Relaxed surfaces of N2NbZr (P63/mmc)

Miller indices refer to the conventional cell with roughly a = 3.1 Å, c = 11.0 Å. A slab's termination, or an adsorbate's site, needn't be the most stable one. Unless it was free, the lattice is the bulk crystal's, which may come from another functional.

A (10-10) slab (16 N, 8 Nb and 8 Zr atoms), relaxed in r2SCAN:
32
Lattice="3.0889 0 0 0 10.9564 0 0 0 26.5921" pbc="T T F"
Nb 1.544 2.739 7.774
N 0 1.369 8.401
N 0 4.11 8.401
Zr 1.544 0.044 9.301
Zr 1.544 5.434 9.301
N 0 6.824 10.096
N 0 9.611 10.096
Nb 0 2.739 10.258
Nb 1.544 8.217 10.979
N 1.544 1.371 11.053
N 1.544 4.107 11.053
Zr 0 5.497 11.988
Zr 0 10.938 11.988
N 1.544 6.904 12.818
N 1.544 9.531 12.818
Nb 1.544 2.739 12.92
Nb 0 8.217 13.672
N 0 1.426 13.774
N 0 4.053 13.774
Zr 1.544 0.019 14.604
Zr 1.544 5.46 14.604
N 0 6.849 15.539
N 0 9.586 15.539
Nb 0 2.739 15.613
Nb 1.544 8.217 16.334
N 1.544 1.346 16.496
N 1.544 4.133 16.496
Zr 0 5.523 17.291
Zr 0 10.912 17.291
N 1.544 6.847 18.191
N 1.544 9.588 18.191
Nb 0 8.217 18.818

A (10-12) slab (20 N, 10 Nb and 10 Zr atoms), relaxed in r2SCAN:
40
Lattice="3.0889 0 0 0 12.1929 0 0 0 27.4536" pbc="T T F"
N 0 2.78 7.728
Zr 1.544 3.785 8.638
Nb 0 0.983 8.705
N 1.544 11.59 8.693
N 1.544 8.342 8.937
Zr 0 9.942 8.918
Nb 0 6.78 9.489
N 1.544 1.847 9.934
N 0 4.653 10.262
Nb 1.544 11.96 10.962
N 0 10.358 11.063
Zr 1.544 8.671 11.242
Zr 0 2.677 11.258
N 0 7 11.578
Nb 1.544 5.398 11.742
N 0 0.604 12.317
N 1.544 3.426 12.743
Nb 0 10.75 13.312
N 1.544 9.176 13.514
Zr 1.544 1.401 13.727
Zr 0 7.498 13.727
N 1.544 5.82 13.94
Nb 0 4.245 14.141
N 1.544 11.569 14.711
N 0 2.198 15.137
Nb 1.544 9.597 15.712
N 0 7.996 15.876
Zr 0 0.125 16.196
Zr 1.544 6.324 16.212
N 0 4.637 16.391
Nb 1.544 3.035 16.492
N 0 10.342 17.192
N 1.544 0.956 17.519
Nb 0 8.215 17.965
Zr 0 5.053 18.535
N 1.544 6.653 18.517
Nb 0 1.819 18.748
N 1.544 3.405 18.761
Zr 1.544 11.21 18.816
N 0 0.023 19.725

A (10-11) slab (32 N, 16 Nb and 16 Zr atoms), relaxed in r2SCAN:
64
Lattice="6.1779 0 0 1.5445 11.2783 0 0 0 25.3951" pbc="T T F"
Zr 6.177 5.969 7.487
Nb 1.519 2.456 8.046
Nb 4.658 2.453 8.045
N 6.177 4.068 8.015
N 3.091 0.921 8.194
N 6.175 1.031 8.337
N 1.484 6.618 8.728
N 4.695 6.623 8.731
Zr 3.099 10.797 8.835
Zr 6.166 10.788 8.835
N 3.089 3.478 9
N 1.559 9.252 9.304
N 4.614 9.256 9.296
Nb 3.084 7.677 9.797
Zr 1.513 4.724 9.862
Zr 4.664 4.725 9.862
Nb 6.182 7.744 9.9
Nb 3.089 1.78 10.419
Nb 6.178 1.88 10.49
N 1.541 0.283 10.89
N 4.639 0.29 10.886
N 3.088 5.776 11.185
N 6.178 5.801 11.227
Zr 1.538 10.016 11.421
Zr 4.639 10.01 11.425
N 1.558 2.93 11.581
N 4.62 2.93 11.58
N 3.086 8.401 11.88
N 6.181 8.412 11.94
Nb 1.547 6.91 12.375
Nb 4.63 6.912 12.375
Zr 3.09 4.042 12.694
Zr 6.177 4.064 12.701
Nb 1.542 1.195 13.02
Nb 4.636 1.193 13.02
N 1.547 10.983 13.515
N 4.631 10.972 13.455
N 1.531 5.176 13.814
N 4.646 5.176 13.815
Zr 3.096 9.368 13.974
Zr 6.173 9.374 13.97
N 3.088 2.305 14.168
N 6.178 2.33 14.21
N 1.548 7.823 14.505
N 4.628 7.816 14.509
Nb 3.089 6.226 14.905
Nb 6.177 6.325 14.976
Nb 3.085 0.362 15.495
Zr 1.576 3.382 15.533
Zr 4.603 3.381 15.533
Nb 6.182 0.429 15.598
N 3.075 10.132 16.091
N 6.197 10.128 16.099
N 6.177 4.628 16.395
Zr 1.534 8.587 16.56
Zr 4.645 8.596 16.56
N 1.605 1.487 16.667
N 4.571 1.482 16.665
N 3.092 7.075 17.058
N 6.176 7.185 17.201
Nb 1.57 5.65 17.349
N 3.09 4.037 17.38
Nb 4.609 5.652 17.35
Zr 3.09 2.137 17.908

A (10-13) slab (40 N, 20 Nb and 20 Zr atoms), relaxed in r2SCAN:
80
Lattice="6.1779 0 0 1.5445 13.5812 0 0 0 25.7905" pbc="T T F"
Zr 6.179 4.828 7.68
N 6.179 2.748 8.052
N 3.09 2.117 8.288
N 3.084 8.982 8.296
N 6.185 9.009 8.329
Nb 1.55 7.427 8.642
Nb 4.629 7.423 8.642
Zr 1.544 10.574 8.584
Zr 4.632 10.551 8.58
N 3.109 12.186 8.634
N 6.16 12.183 8.641
Nb 3.089 0.146 8.905
Nb 6.177 0.14 8.955
N 1.525 5.125 9.035
N 4.652 5.125 9.034
Zr 1.578 2.885 9.401
Zr 4.6 2.887 9.4
N 1.562 0.739 10.318
N 4.617 0.739 10.32
Nb 3.089 5.55 10.539
Nb 6.177 5.573 10.625
N 1.549 7.181 10.72
N 4.629 7.18 10.72
Zr 3.089 8.874 10.655
Zr 6.18 8.872 10.652
N 1.542 10.555 10.773
N 4.636 10.562 10.78
Nb 6.176 12.151 10.95
Nb 3.09 12.151 10.951
N 3.089 3.433 11.14
N 6.178 3.44 11.169
Zr 3.088 1.324 11.788
Zr 6.179 1.325 11.765
N 1.549 12.712 12.464
N 4.628 12.705 12.462
Nb 1.547 3.985 12.705
Nb 4.632 3.987 12.705
N 3.089 5.556 12.799
N 6.178 5.55 12.832
Zr 1.544 7.258 12.895
Zr 4.633 7.258 12.895
N 3.089 8.966 12.958
N 6.178 8.961 12.991
Nb 1.542 10.531 13.085
Nb 4.635 10.529 13.086
N 1.54 1.805 13.326
N 4.639 1.812 13.328
Zr 3.087 13.191 14.025
Zr 6.179 13.192 14.002
N 3.089 11.076 14.622
N 6.178 11.084 14.651
Nb 3.091 2.366 14.841
Nb 6.177 2.365 14.839
N 1.547 3.961 15.017
N 4.631 3.954 15.011
Zr 3.087 5.644 15.138
Zr 6.178 5.642 15.135
N 1.54 7.335 15.07
N 4.638 7.337 15.07
Nb 3.09 8.944 15.166
Nb 6.178 8.966 15.252
N 3.106 0.196 15.471
N 6.16 0.197 15.473
Zr 1.511 11.631 16.39
Zr 4.667 11.629 16.391
Nb 1.545 0.795 16.836
N 1.563 9.392 16.756
N 4.615 9.392 16.757
Nb 4.633 0.789 16.885
N 3.107 2.333 17.15
Nb 1.539 7.089 17.149
Nb 4.638 7.094 17.149
N 6.158 2.33 17.156
Zr 1.545 3.943 17.206
Zr 4.635 3.965 17.211
N 3.082 5.507 17.461
N 6.183 5.534 17.494
N 6.177 12.399 17.502
N 3.088 11.768 17.739
Zr 3.088 9.688 18.11

A (20-21) slab (32 N, 16 Nb and 16 Zr atoms), relaxed in r2SCAN with the first 28 atoms held:
64
Lattice="3.0889 0 0 1.5445 22.0755 0 0 0 27.4518" pbc="T T F"
N 1.544 14.375 11.483
Nb 1.544 1.963 11.764
Zr 3.089 10.227 11.875
Nb 1.544 18.492 11.986
N 1.544 6.079 12.267
N 3.089 0.533 12.488
Zr 3.089 15.665 12.539
N 1.544 8.721 12.589
N 3.089 3.176 12.811
Nb 1.544 12.838 13.092
Zr 3.089 21.103 13.203
Nb 3.089 7.292 13.313
N 1.544 16.955 13.595
N 3.089 11.409 13.816
Zr 1.544 4.465 13.867
N 1.544 19.597 13.917
N 3.089 14.051 14.138
Nb 3.089 1.638 14.42
Zr 1.544 9.903 14.53
Nb 3.089 18.168 14.641
N 3.089 5.755 14.922
N 1.544 0.209 15.144
N 3.089 8.397 15.245
Zr 1.544 15.341 15.194
N 1.544 2.851 15.466
Nb 3.089 12.514 15.747
Zr 1.544 20.779 15.858
Nb 1.544 6.968 15.969
N 3.089 3.782 7.78
Nb 1.544 13.461 8.045
Zr 1.544 4.936 8.505
N 3.089 12.017 8.485
N 3.089 14.748 8.835
Zr 1.544 10.581 9.208
Nb 3.089 2.357 9.264
N 3.089 6.342 9.558
N 1.544 0.855 9.741
N 3.089 9.107 9.864
Zr 1.544 15.953 9.908
N 1.544 3.57 10.196
Nb 3.089 13.146 10.492
Zr 1.544 21.512 10.542
Nb 1.544 7.623 10.599
N 3.089 17.239 10.878
N 1.544 11.687 11.109
Zr 3.089 4.841 11.217
N 3.089 20.035 11.225
N 3.089 16.57 16.288
N 1.544 11.014 16.526
N 3.089 19.276 16.601
Zr 3.089 4.058 16.709
N 1.544 13.787 16.866
Nb 1.544 1.164 16.984
Zr 3.089 9.547 17.158
Nb 1.544 17.837 17.242
N 1.544 5.396 17.614
N 1.544 8.121 17.934
Zr 3.089 15.033 17.865
N 1.544 21.944 17.934
Nb 3.089 6.676 18.392
Zr 3.089 20.438 18.479
N 1.544 16.258 18.913
N 1.544 18.99 19.224
Nb 3.089 17.546 19.693

A (20-23) slab (36 N, 18 Nb and 18 Zr atoms), relaxed in r2SCAN with the first 27 atoms held:
72
Lattice="3.0889 0 0 1.5445 23.3362 0 0 0 27.73" pbc="T T F"
N 1.544 22.205 11.608
Zr 3.089 20.576 11.962
N 1.544 18.947 12.315
N 3.089 1.369 12.524
Nb 3.089 11.634 12.485
Zr 1.544 14.512 12.589
N 1.544 4.32 12.655
Nb 3.089 17.391 12.694
N 1.544 10.077 12.864
Zr 3.089 8.448 13.217
N 1.544 6.819 13.571
Nb 1.544 22.842 13.741
Zr 1.544 2.384 13.845
N 1.544 12.577 13.78
N 3.089 15.528 13.911
Nb 3.089 5.263 13.95
N 3.089 21.285 14.12
Zr 1.544 19.656 14.473
N 3.089 18.027 14.826
N 1.544 0.449 15.036
Nb 1.544 10.714 14.997
Zr 3.089 13.592 15.101
N 3.089 3.4 15.167
Nb 1.544 16.471 15.206
N 3.089 9.157 15.376
Zr 1.544 7.528 15.729
N 3.089 5.899 16.082
N 3.089 3.11 7.789
Zr 1.544 4.066 8.759
Nb 3.089 1.397 8.923
N 1.544 14.333 9.025
N 3.089 23.148 9.067
Zr 1.544 21.567 9.493
N 3.089 19.977 9.68
Zr 3.089 15.417 9.846
N 1.544 2.343 10.095
N 3.089 5.215 10.095
Nb 1.544 12.628 10.147
N 3.089 11.053 10.275
Nb 1.544 18.481 10.31
Zr 1.544 9.465 10.725
N 3.089 7.862 11.008
Nb 1.544 0.433 11.301
N 3.089 13.602 11.303
Zr 3.089 3.357 11.364
Nb 1.544 6.241 11.378
N 1.544 16.434 11.352
Nb 3.089 21.965 16.233
N 3.089 11.652 16.32
Zr 3.089 1.404 16.402
Nb 1.544 4.335 16.409
N 1.544 14.491 16.44
N 1.544 20.396 16.56
Zr 3.089 18.767 17.03
Nb 3.089 9.636 17.395
N 1.544 17.104 17.353
N 1.544 2.369 17.645
N 1.544 22.884 17.613
Nb 3.089 15.543 17.651
Zr 1.544 12.525 17.797
N 1.544 8.12 18.012
Zr 3.089 6.532 18.205
N 1.544 4.929 18.627
Nb 1.544 20.867 18.602
Nb 3.089 3.355 18.781
N 3.089 13.64 18.945
Zr 1.544 0.583 19.129
N 3.089 19.404 19.286
Zr 1.544 17.814 19.449
N 3.089 16.235 19.843
N 3.089 1.674 19.938
Nb 1.544 14.721 19.972
